Relaxed crystal structures

PbSiTeO6 (P312), relaxed in HSE06:
{"group": "P312", "cell": {"a": 4.958, "c": 5.53}, "sites": [["Pb", "1a", 0, 0, 0], ["Si", "1d", "1/3", "2/3", 0.5], ["Te", "1f", "2/3", "1/3", 0.5], ["O", "6l", 0.0177, 0.3924, 0.6871]]}

HgGeTeO6 (P312), relaxed in HSE06:
{"group": "P312", "cell": {"a": 5.065, "c": 5.014}, "sites": [["Hg", "1a", 0, 0, 0], ["Ge", "1d", "1/3", "2/3", 0.5], ["Te", "1f", "2/3", "1/3", 0.5], ["O", "6l", 0.0035, 0.3766, 0.7096]]}

SrRhTeO6 (P312), relaxed in HSE06:
{"group": "P312", "cell": {"a": 5.186, "c": 5.413}, "sites": [["Sr", "1a", 0, 0, 0], ["Rh", "1d", "1/3", "2/3", 0.5], ["Te", "1f", "2/3", "1/3", 0.5], ["O", "6l", 0.3788, 0.0073, 0.6989]]}

TlTaTeO6 (P312), relaxed in HSE06:
{"group": "P312", "cell": {"a": 5.305, "c": 6.311}, "sites": [["Tl", "1a", 0, 0, 0], ["Ta", "1d", "1/3", "2/3", 0.5], ["Te", "1f", "2/3", "1/3", 0.5], ["O", "6l", 0.3987, 0.0094, 0.672]]}
